Relaxed structures: I41md NbAs(001) on Fm-3m PbS(100)

8 cells of NbAs(001) on 5 of PbS(100), with [110] along [01-3]; the film is strained by −3.8% and −3.8% in the plane and +4.2% along its normal. The learned potential PET-MAD placed the film on the substrate, for up to three pairs of terminations. DFT then relaxed up to 6 Å on each side of the interface, with the rest of the substrate held and the rest of the film rigid, and the same atoms of each slab alone.

The interface (32 As, 32 Nb, 40 Pb and 40 S atoms), relaxed in r2SCAN+rVV10:
144
Lattice="4.2033 8.4066 0 -8.4066 4.2033 0 0 0 48" pbc="T T F"
Pb -2.097 2.104 7.183
S -8.4 4.211 7.229
S -4.197 4.211 7.229
S 0.006 4.211 7.229
Pb -6.3 6.307 7.183
Pb -2.097 6.307 7.183
Pb 2.106 6.307 7.183
S -4.197 8.414 7.229
S 0.006 8.414 7.229
Pb -2.097 10.511 7.183
S -2.096 2.099 9.96
Pb -4.201 4.201 10.004
Pb 0.003 4.201 10.004
S -6.3 6.302 9.96
S -2.096 6.302 9.96
S 2.107 6.302 9.96
Pb -4.201 8.404 10.004
Pb 0.003 8.404 10.004
S -2.096 10.505 9.96
Pb -4.201 12.607 10.004
S 0 0 13.113
Pb -2.102 2.102 13.113
S -4.203 4.203 13.113
S 0 4.203 13.113
Pb -6.305 6.305 13.113
Pb -2.102 6.305 13.113
Pb 2.102 6.305 13.113
S -4.203 8.407 13.113
S 0 8.407 13.113
Pb -2.102 10.508 13.113
Pb 0 0 16.085
S -2.102 2.102 16.085
Pb -4.203 4.203 16.085
Pb 0 4.203 16.085
S -6.305 6.305 16.085
S -2.102 6.305 16.085
S 2.102 6.305 16.085
Pb -4.203 8.407 16.085
Pb 0 8.407 16.085
S -2.102 10.508 16.085
S 0 0 19.057
Pb -2.102 2.102 19.057
S -4.203 4.203 19.057
S 0 4.203 19.057
Pb -6.305 6.305 19.057
Pb -2.102 6.305 19.057
Pb 2.102 6.305 19.057
S -4.203 8.407 19.057
S 0 8.407 19.057
Pb -2.102 10.508 19.057
Pb 0 0 22.029
S -2.102 2.102 22.029
Pb -4.203 4.203 22.029
Pb 0 4.203 22.029
S -6.305 6.305 22.029
S -2.102 6.305 22.029
S 2.102 6.305 22.029
Pb -4.203 8.407 22.029
Pb 0 8.407 22.029
S -2.102 10.508 22.029
Pb -2.069 10.518 24.847
Pb -2.098 2.057 24.874
S -4.198 4.202 24.889
S 0.008 4.198 24.877
Pb 2.15 6.239 24.865
Pb -6.346 6.261 24.866
Pb -2.087 6.317 24.939
S -4.198 8.401 24.891
S -0.01 8.421 24.882
S 4.188 8.396 24.903
Pb -2.172 3.615 28.045
Pb 1.234 6.915 28.057
Pb -5.495 7.007 28.054
Pb -2.076 10.316 28.145
Pb -2.123 6.939 28.472
S -4.714 9.708 28.747
S 0.466 4.2 28.766
S -4.864 4.378 28.788
S 0.646 9.538 28.771
S -0.013 0.66 29.155
Nb -0.042 5.838 30.635
Nb -4.198 8.058 30.618
Nb -2.052 1.596 30.685
Nb 0.949 2.688 30.67
Nb -6.381 3.892 30.685
Nb -3.242 4.881 30.663
Nb 3.224 7.004 30.659
Nb -0.986 9.009 30.657
As -4.217 2.741 31.699
As -1.142 3.773 31.689
As 2.089 4.848 31.668
As -5.301 5.983 31.728
As -2.121 6.95 31.695
As 1.071 7.913 31.728
As -3.093 10.116 31.687
As -0.015 0.64 31.935
Nb -2.644 3.257 33.708
Nb 0.506 4.306 33.68
Nb -3.687 6.423 33.715
Nb -0.547 7.469 33.713
Nb -4.738 9.586 33.681
Nb -1.589 10.635 33.707
Nb -6.811 5.383 33.79
Nb 2.579 8.51 33.791
As -0.541 2.228 34.796
As -4.72 4.322 34.79
As -1.584 5.364 34.771
As 1.547 6.391 34.779
As -5.781 7.502 34.779
As -2.648 8.528 34.772
As 0.487 9.569 34.79
As -3.69 11.665 34.796
Nb -0.014 0.642 36.786
Nb -4.217 2.743 36.786
Nb -1.065 3.794 36.786
Nb 2.088 4.845 36.786
Nb -5.268 5.896 36.786
Nb -2.115 6.947 36.786
Nb 1.037 7.997 36.786
Nb -3.166 10.099 36.786
As -2.115 1.691 37.837
As 1.037 2.742 37.837
As -6.319 3.793 37.837
As -3.166 4.844 37.837
As -0.014 5.895 37.837
As 3.139 6.946 37.837
As -4.217 7.996 37.837
As -1.065 9.047 37.837
Nb -0.535 2.218 39.834
Nb -4.739 4.32 39.834
Nb -1.586 5.371 39.834
Nb 1.566 6.422 39.834
Nb -5.79 7.473 39.834
Nb -2.637 8.523 39.834
Nb 0.515 9.574 39.834
Nb -3.688 11.676 39.834
As -2.641 3.268 40.868
As 0.511 4.319 40.868
As -6.844 5.369 40.868
As -3.692 6.42 40.868
As -0.539 7.471 40.868
As 2.613 8.522 40.868
As -4.743 9.573 40.868
As -1.59 10.623 40.868

The strained slab of I41md NbAs(001) alone (32 As and 32 Nb atoms), relaxed in r2SCAN+rVV10:
64
Lattice="4.2033 8.4066 0 -8.4066 4.2033 0 0 0 23.04" pbc="T T F"
Nb -2.115 1.688 6.43
Nb 1.037 2.739 6.43
Nb -6.318 3.79 6.43
Nb -3.166 4.84 6.43
Nb -0.013 5.891 6.43
Nb 3.139 6.942 6.43
Nb -4.217 7.993 6.43
Nb -1.064 9.044 6.43
As -0.013 0.637 7.395
As -4.217 2.739 7.395
As -1.064 3.79 7.395
As 2.088 4.84 7.395
As -5.267 5.891 7.395
As -2.115 6.942 7.395
As 1.038 7.993 7.395
As -3.166 10.095 7.395
Nb -2.64 3.265 9.377
Nb 0.512 4.315 9.377
Nb -6.843 5.366 9.377
Nb -3.691 6.417 9.377
Nb -0.538 7.468 9.377
Nb 2.614 8.519 9.377
Nb -4.742 9.57 9.377
Nb -1.589 10.62 9.377
As -0.538 2.214 10.443
As -4.742 4.316 10.443
As -1.589 5.366 10.443
As 1.563 6.417 10.443
As -5.793 7.468 10.443
As -2.64 8.519 10.443
As 0.512 9.57 10.443
As -3.691 11.671 10.443
Nb -0.012 0.639 12.436
Nb -4.215 2.74 12.436
Nb -1.063 3.791 12.436
Nb 2.09 4.842 12.436
Nb -5.266 5.893 12.436
Nb -2.114 6.943 12.436
Nb 1.039 7.994 12.436
Nb -3.164 10.096 12.436
As -2.114 1.688 13.487
As 1.039 2.739 13.487
As -6.317 3.79 13.487
As -3.164 4.841 13.487
As -0.012 5.891 13.487
As 3.14 6.942 13.487
As -4.215 7.993 13.487
As -1.063 9.044 13.487
Nb -0.534 2.215 15.484
Nb -4.737 4.317 15.484
Nb -1.584 5.368 15.484
Nb 1.568 6.418 15.484
Nb -5.788 7.469 15.484
Nb -2.635 8.52 15.484
Nb 0.517 9.571 15.484
Nb -3.686 11.673 15.484
As -2.639 3.264 16.518
As 0.513 4.315 16.518
As -6.842 5.366 16.518
As -3.69 6.417 16.518
As -0.537 7.468 16.518
As 2.615 8.519 16.518
As -4.741 9.569 16.518
As -1.588 10.62 16.518
